Relaxed point defects in La2Pt2O5 (P42/m)

Each is one defect in a periodic cell, named by the atoms that it adds and removes. Nearby atoms may have rearranged, and its site needn't be the most stable one. Unless it was free, the lattice is the bulk crystal's, which may come from another functional.

N in place of one O atom (La16NO39Pt16, charge -1), loosely relaxed in r2SCAN:
72
Lattice="6.7514 6.7514 -5.6009 6.7514 -6.7514 -5.6009 -6.7514 6.7514 -5.6009" pbc="T T T"
O 6.738 6.711 -15.414
Pt 4.044 4.694 -14.005
La 7.47 4.979 -14.011
O 8.102 2.737 -12.645
O 5.411 4.016 -12.644
O 2.759 5.44 -12.582
O 4.008 8.106 -12.568
La 8.512 0.711 -11.2
La 1.758 0.762 -11.178
Pt 4.674 2.725 -11.207
Pt 2.07 4.011 -11.171
Pt 8.828 4.03 -11.207
La 4.984 6.041 -11.22
La 1.781 7.453 -11.214
Pt 2.081 10.778 -11.206
O 10.756 1.35 -9.851
O 2.745 -1.353 -9.845
O 9.506 -1.335 -9.844
O 6.748 -0.005 -9.797
O 3.997 1.359 -9.848
O 8.096 2.742 -9.767
N 1.301 2.758 -9.754
O -1.378 4.017 -9.776
O 5.408 4.009 -9.765
O 2.762 5.399 -9.834
O 0.007 6.754 -9.807
O 4.011 8.098 -9.846
O 1.351 9.488 -9.768
O -1.335 10.758 -9.757
Pt 4.037 -2.079 -8.409
La 7.494 -1.771 -8.384
La -0.669 1.785 -8.448
La 6.01 1.764 -8.395
Pt 2.69 2.1 -8.422
Pt 9.472 2.076 -8.407
Pt -2.736 4.667 -8.406
Pt 4.043 4.665 -8.396
La 0.735 4.948 -8.427
La 7.465 4.987 -8.402
La -0.707 8.514 -8.399
Pt 2.722 8.828 -8.407
O 8.082 -4 -7.049
O 5.404 -2.744 -7.047
O 2.746 -1.354 -6.969
O 0.014 -0.006 -7.007
O 6.759 -0.003 -7.005
O 1.342 2.749 -7.019
O 8.1 2.738 -7.044
O -1.359 4.011 -7.047
O 5.418 3.99 -7.034
O -4.012 5.399 -6.966
O 2.754 5.4 -6.96
O -0.007 6.758 -6.992
O 6.739 6.752 -7.013
O -2.74 8.106 -6.966
O 4.007 8.093 -6.971
O 4.042 1.317 -6.927
Pt 4.662 -4.031 -5.611
La 4.989 -0.713 -5.604
La 1.783 0.724 -5.625
Pt -2.081 2.721 -5.61
Pt 4.698 2.699 -5.584
Pt 2.086 4.037 -5.596
La -1.775 6.036 -5.608
La 4.981 6.023 -5.608
O 2.735 -1.346 -4.247
O 0.007 0.004 -4.211
O 4.015 1.343 -4.22
O 1.354 2.747 -4.162
O -1.344 4.008 -4.169
La -0.712 1.767 -2.806
Pt 2.714 2.074 -2.795

N in place of one O atom (La16NO39Pt16, charge +1), loosely relaxed in r2SCAN:
72
Lattice="6.7514 6.7514 -5.6009 6.7514 -6.7514 -5.6009 -6.7514 6.7514 -5.6009" pbc="T T T"
Pt 4.029 4.66 -13.992
La 7.48 4.986 -14.012
O 8.112 2.751 -12.651
O 5.408 4.003 -12.64
O 2.707 5.34 -12.554
O 3.995 8.085 -12.565
La 1.773 0.621 -11.286
La 8.533 0.729 -11.198
Pt 4.695 2.71 -11.213
Pt 8.846 4.034 -11.214
La 4.994 6.038 -11.221
La 1.768 7.473 -11.208
Pt 2.082 10.778 -11.213
Pt 2.084 3.94 -11.136
O 2.757 -1.358 -9.854
O 4.013 1.339 -9.869
O 9.504 -1.363 -9.84
O 0.025 0.014 -9.824
O 6.76 0 -9.801
O 10.762 1.351 -9.844
O 8.112 2.748 -9.772
O -1.34 4.004 -9.766
O 5.412 4.002 -9.774
O 2.737 5.36 -9.838
O 0.009 6.749 -9.802
O 6.751 6.746 -9.819
O 4.006 8.085 -9.848
O 1.355 9.495 -9.774
O -1.356 10.77 -9.763
N 1.46 2.807 -9.736
Pt 2.716 2.093 -8.49
Pt 4.044 -2.087 -8.411
La 7.469 -1.771 -8.418
La -0.733 1.763 -8.399
La 6.053 1.759 -8.396
Pt 9.472 2.076 -8.407
Pt -2.71 4.667 -8.41
Pt 4.043 4.658 -8.407
La 7.47 4.968 -8.436
La -0.702 8.528 -8.416
Pt 2.725 8.83 -8.41
La 0.69 5.027 -8.35
O 1.367 2.736 -7.059
O 8.15 -4.019 -7.033
O 5.414 -2.75 -7.046
O 2.759 -1.348 -6.976
O 0.008 -0.004 -7.014
O 6.755 -0.006 -7
O 3.99 1.387 -6.971
O 8.099 2.739 -7.048
O -1.348 4.001 -7.039
O 5.406 4.013 -7.043
O -4.006 5.392 -6.979
O 2.762 5.391 -6.966
O 6.744 6.738 -7.031
O 0.005 6.768 -6.989
O -2.716 8.09 -6.974
O 4.012 8.102 -6.968
Pt 4.676 -4.029 -5.605
La 4.984 -0.721 -5.602
La 1.776 0.718 -5.607
Pt -2.084 2.706 -5.608
Pt 4.681 2.729 -5.603
Pt 2.097 4.022 -5.606
La -1.755 6.024 -5.597
La 4.985 6.042 -5.602
O 4.017 1.349 -4.253
O 2.758 -1.352 -4.247
O 1.368 2.737 -4.16
O -1.343 3.991 -4.173
La -0.726 1.764 -2.823
Pt 2.748 2.069 -2.806

N in place of one O atom (La16NO39Pt16, charge +3), loosely relaxed in r2SCAN:
72
Lattice="6.7514 6.7514 -5.6009 6.7514 -6.7514 -5.6009 -6.7514 6.7514 -5.6009" pbc="T T T"
Pt 4.044 4.653 -14.044
La 7.533 4.86 -13.925
O 5.418 3.984 -12.685
O 6.714 6.715 -12.73
O 8.085 2.771 -12.642
O 2.751 5.342 -12.593
O 3.894 8.049 -12.484
La 1.97 0.627 -11.558
Pt 2.089 3.975 -11.272
La 8.485 0.748 -11.185
Pt 4.687 2.711 -11.237
Pt 8.835 4.031 -11.181
La 4.967 5.997 -11.244
La 1.74 7.434 -11.186
Pt 2.048 10.761 -11.185
O 9.481 -1.362 -9.855
O 4.027 1.379 -9.853
O 2.715 5.325 -9.87
O 2.716 -1.361 -9.832
O 6.75 -0.024 -9.797
O 10.755 1.296 -9.808
O 8.093 2.748 -9.751
O 5.379 3.973 -9.786
O -0.029 6.726 -9.793
O 6.718 6.717 -9.802
O 3.976 8.051 -9.798
O -1.332 10.784 -9.82
O 1.32 2.827 -9.721
O -1.35 3.977 -9.75
O 1.335 9.478 -9.746
N 1.186 1.429 -9.421
Pt 4.017 -2.105 -8.39
La 7.453 -1.796 -8.405
La 6.08 1.728 -8.393
Pt 9.428 2.044 -8.38
Pt 2.76 2.136 -8.387
Pt -2.732 4.645 -8.399
Pt 3.999 4.606 -8.439
La 7.427 4.929 -8.42
La 0.676 5.047 -8.363
La -0.74 8.5 -8.441
Pt 2.702 8.806 -8.382
La -0.931 1.896 -8.215
O 8.105 -4.019 -7.122
O 5.381 4.001 -7.075
O 5.379 -2.798 -7.029
O 6.736 -0.04 -6.993
O 3.999 1.368 -7.012
O 1.353 2.748 -7.032
O 8.067 2.728 -7.026
O -1.389 3.992 -6.99
O -4.022 5.338 -6.983
O 2.754 5.384 -6.975
O -0.021 6.76 -6.984
O -2.713 8.107 -7.035
O 2.745 -1.351 -6.947
O 6.706 6.699 -6.886
O 3.98 8.06 -6.942
La 4.825 5.977 -5.688
Pt 4.666 -4.082 -5.575
La 4.972 -0.769 -5.602
La 1.72 0.674 -5.597
Pt 4.655 2.729 -5.638
Pt 2.065 4.021 -5.61
Pt -2.145 2.684 -5.543
La -1.736 5.994 -5.548
O 3.994 1.345 -4.307
O 2.738 -1.364 -4.219
O 1.329 2.725 -4.209
O -1.371 3.96 -4.136
Pt 2.727 2.092 -2.887
La -0.75 1.748 -2.783

N in place of one O atom (La16NO39Pt16, charge +2, atomic moments summing to 0.7 μB), loosely relaxed in r2SCAN:
72
Lattice="6.7514 6.7514 -5.6009 6.7514 -6.7514 -5.6009 -6.7514 6.7514 -5.6009" pbc="T T T"
Pt 4.062 4.635 -14.007
La 7.648 4.606 -13.994
O 6.75 6.75 -13.319
O 8.166 2.645 -12.602
O 5.436 3.981 -12.639
O 2.773 5.386 -12.583
O 3.982 8.109 -12.556
La 8.517 0.705 -11.159
La 1.817 0.758 -11.163
Pt 4.665 2.719 -11.197
Pt 2.088 4.038 -11.211
Pt 8.847 4.023 -11.189
La 4.922 5.991 -11.235
La 1.762 7.465 -11.241
Pt 2.092 10.779 -11.208
O 2.804 5.421 -9.877
O 4.052 8.064 -9.852
O 2.772 -1.359 -9.841
O 9.523 -1.373 -9.829
O 6.752 -0.001 -9.783
O 3.981 1.372 -9.828
O 10.732 1.357 -9.841
O 1.32 2.785 -9.767
O 5.407 4.022 -9.779
O -1.411 4.093 -9.786
O 0.001 6.751 -9.804
O 1.412 9.408 -9.786
O -1.319 10.716 -9.767
O 8.083 2.772 -9.75
N 0.002 -0.001 -9.116
Pt 4.059 -2.1 -8.399
La 7.478 -1.784 -8.401
La 6.025 1.782 -8.401
La -0.896 2.143 -8.393
Pt 2.69 2.114 -8.405
Pt 9.444 2.097 -8.399
Pt -2.777 4.746 -8.397
Pt 4.059 4.682 -8.401
La 7.453 5.006 -8.403
La 0.804 5.061 -8.4
La -0.804 8.442 -8.4
Pt 2.777 8.754 -8.397
O 8.099 -4.02 -7.024
O 5.421 -2.777 -7.048
O 2.77 -1.36 -6.956
O 6.751 -0.001 -7.015
O 3.979 1.363 -6.981
O 1.316 2.769 -7.038
O 8.083 2.774 -7.047
O 5.404 4.018 -7.025
O -1.414 4.104 -7.001
O -0.001 6.751 -6.996
O -4.053 5.437 -6.946
O 2.801 5.415 -6.928
O -2.801 8.086 -6.927
O 4.054 8.064 -6.946
Pt 4.659 -4.03 -5.608
La 4.991 -0.716 -5.64
La 1.831 0.758 -5.634
Pt -2.097 2.727 -5.588
Pt 4.665 2.711 -5.61
Pt 2.089 4.03 -5.596
La -1.765 6.044 -5.557
La 4.935 5.991 -5.563
O 0.001 -0.002 -4.356
O 2.701 -1.314 -4.252
O 3.949 1.329 -4.276
O 1.346 2.728 -4.178
O -1.331 3.977 -4.149
La -0.701 1.742 -2.802
Pt 2.693 2.066 -2.799
O 0.001 -0.001 -1.259

N in place of one O atom (La44NO109Pt44, atomic moments summing to 0.8 μB), relaxed in r2SCAN:
198
Lattice="0 13.5028 -5.6009 6.7514 -6.7514 -11.2018 -13.5028 -6.7514 0" pbc="T T T"
O -2.75 1.346 -15.456
O -4.003 -1.351 -15.446
O -6.748 -0.004 -15.415
O -0.002 -0.001 -15.398
O 1.345 2.745 -15.362
O -1.346 4.002 -15.362
O 5.405 4.005 -15.365
O 2.745 5.405 -15.442
Pt -4.05 2.106 -14.052
Pt -4.037 -4.676 -14.004
Pt -2.715 -2.079 -14.003
La -6.036 -1.766 -14.006
La 0.72 -1.768 -14.001
La -7.472 1.763 -14.003
La -0.729 1.761 -13.99
La 6.032 1.764 -14
Pt 2.714 2.076 -14.002
Pt 4.036 4.675 -14.004
La 0.715 4.984 -14.005
O -4.016 -8.1 -12.564
O -6.756 -6.755 -12.596
O -2.748 -5.405 -12.563
O -5.407 -4.008 -12.643
O 1.345 -4.008 -12.641
O -8.098 -2.746 -12.643
O -1.348 -2.747 -12.64
O 5.409 -2.748 -12.638
O -4.008 -1.349 -12.567
O 2.747 -1.348 -12.561
O -6.746 -0.004 -12.607
O 0.005 -0.004 -12.602
O 4.004 1.346 -12.562
O 1.344 2.744 -12.642
O -5.41 2.75 -12.642
O -1.339 4.004 -12.635
O 2.745 5.404 -12.564
O -0.001 6.75 -12.603
O 3.998 8.099 -12.558
O -2.74 1.34 -12.546
Pt -2.066 -10.792 -11.21
Pt -4.669 -9.527 -11.156
La -1.771 -7.474 -11.207
La 4.984 -7.47 -11.205
La -4.988 -6.036 -11.208
La 1.76 -6.036 -11.201
Pt -2.078 -4.037 -11.201
Pt 4.673 -4.036 -11.199
Pt -4.676 -2.718 -11.204
Pt 2.074 -2.718 -11.202
La -8.512 -0.715 -11.206
La -1.766 -0.71 -11.204
La 4.982 -0.719 -11.197
La -4.978 0.723 -11.211
La 1.762 0.717 -11.202
Pt -8.831 2.717 -11.2
Pt -2.069 2.713 -11.193
Pt 4.674 2.716 -11.202
Pt -4.672 4.036 -11.2
Pt 2.075 4.034 -11.202
La -1.762 6.032 -11.199
La 1.763 7.466 -11.204
N -5.341 -10.717 -9.75
O -8.108 -9.495 -9.757
O -4.011 -8.118 -9.83
O -0.005 -6.754 -9.803
O -6.752 -6.75 -9.798
O -2.751 -5.411 -9.843
O 4.002 -5.407 -9.841
O -5.406 -4.007 -9.764
O 1.343 -4.008 -9.763
O -8.098 -2.743 -9.764
O -1.348 -2.749 -9.762
O -4.005 -1.347 -9.844
O 2.741 -1.347 -9.841
O -6.748 0.002 -9.806
O 0 0.002 -9.801
O -9.497 1.344 -9.841
O -2.743 1.348 -9.833
O 4.004 1.347 -9.841
O -5.403 2.746 -9.762
O 1.345 2.746 -9.762
O -8.098 4.005 -9.76
O -1.342 4.011 -9.756
O -4.004 5.406 -9.838
O 2.746 5.404 -9.842
O 0.001 6.752 -9.8
O -2.746 8.096 -9.84
O 1.345 9.492 -9.763
Pt -2.71 -8.828 -8.393
La -6.053 -8.496 -8.371
La -7.472 -4.979 -8.403
La -0.722 -4.99 -8.403
Pt -4.038 -4.678 -8.402
Pt 2.713 -4.676 -8.401
Pt -9.467 -2.076 -8.402
Pt -2.718 -2.077 -8.403
Pt 4.028 -2.074 -8.399
La -6.032 -1.762 -8.407
La 0.714 -1.764 -8.403
La -7.469 1.761 -8.404
La -0.718 1.767 -8.399
Pt -10.787 2.074 -8.401
Pt -4.036 2.077 -8.398
Pt 2.715 2.077 -8.402
Pt -9.467 4.673 -8.401
Pt -2.714 4.677 -8.397
La -6.029 4.984 -8.399
La 0.72 4.986 -8.401
La -0.721 8.51 -8.4
Pt -4.034 8.826 -8.399
O -8.105 -9.49 -7.035
O -4.002 -8.096 -6.956
O -6.758 -6.739 -6.99
O -9.498 -5.404 -6.962
O -2.748 -5.408 -6.961
O -5.405 -4.004 -7.041
O 1.342 -4.006 -7.041
O -8.096 -2.745 -7.042
O -1.349 -2.747 -7.041
O -10.756 -1.348 -6.96
O -4.008 -1.347 -6.963
O 2.74 -1.343 -6.958
O -6.752 -0.002 -7.003
O -0.003 -0.001 -7.003
O -9.497 1.344 -6.962
O -2.747 1.346 -6.959
O -5.407 2.745 -7.039
O 1.347 2.746 -7.039
O -8.097 4.003 -7.042
O -1.346 4.006 -7.036
O -10.762 5.402 -6.966
O -4.006 5.405 -6.957
O -6.746 6.747 -7
O -0.001 6.749 -6.998
O -2.746 8.094 -6.96
O -5.404 9.496 -7.039
O 1.344 9.494 -7.043
O -1.348 10.754 -7.042
La -8.523 -7.465 -5.589
La -4.984 -6.028 -5.594
Pt -8.826 -4.034 -5.602
Pt -2.078 -4.037 -5.601
Pt -11.425 -2.718 -5.598
Pt -4.676 -2.715 -5.601
Pt 2.073 -2.717 -5.602
La -8.516 -0.72 -5.599
La -1.768 -0.718 -5.605
La -11.739 0.714 -5.599
La -4.989 0.715 -5.601
La 1.761 0.717 -5.604
Pt -8.827 2.714 -5.601
Pt -2.077 2.715 -5.599
Pt -11.428 4.031 -5.604
Pt -4.676 4.034 -5.598
La -8.504 6.028 -5.602
La -1.763 6.03 -5.595
La -11.737 7.421 -5.636
La -4.987 7.469 -5.595
Pt -2.076 9.465 -5.601
Pt -4.676 10.786 -5.6
O -10.759 -8.1 -4.239
O -6.749 -6.753 -4.197
O -9.494 -5.406 -4.244
O -5.404 -4.004 -4.159
O -8.096 -2.747 -4.161
O -1.349 -2.747 -4.163
O -10.755 -1.346 -4.24
O -4.007 -1.346 -4.24
O -6.753 0 -4.2
O -0.003 -0.001 -4.205
O -9.498 1.345 -4.241
O -2.747 1.344 -4.24
O -12.158 2.745 -4.164
O -5.407 2.742 -4.161
O 1.35 2.743 -4.156
O -8.096 4.003 -4.161
O -1.344 4.002 -4.158
O -4.005 5.403 -4.237
O 0.003 6.749 -4.194
O -2.746 8.097 -4.239
La -7.462 -4.987 -2.8
Pt -10.778 -4.685 -2.802
Pt -9.467 -2.073 -2.8
Pt -2.717 -2.076 -2.801
La -12.772 -1.765 -2.789
La -6.036 -1.764 -2.8
La 0.709 -1.777 -2.817
La -7.472 1.764 -2.799
La -0.722 1.763 -2.804
Pt -4.037 2.074 -2.8
Pt -2.713 4.673 -2.797
O -9.485 -5.414 -1.368
O -12.144 -4.028 -1.435
O -8.093 -2.744 -1.442
O -4.006 -1.347 -1.361
O -6.756 -0.002 -1.4
O -0.007 -0.014 -1.413
O -2.745 1.345 -1.36
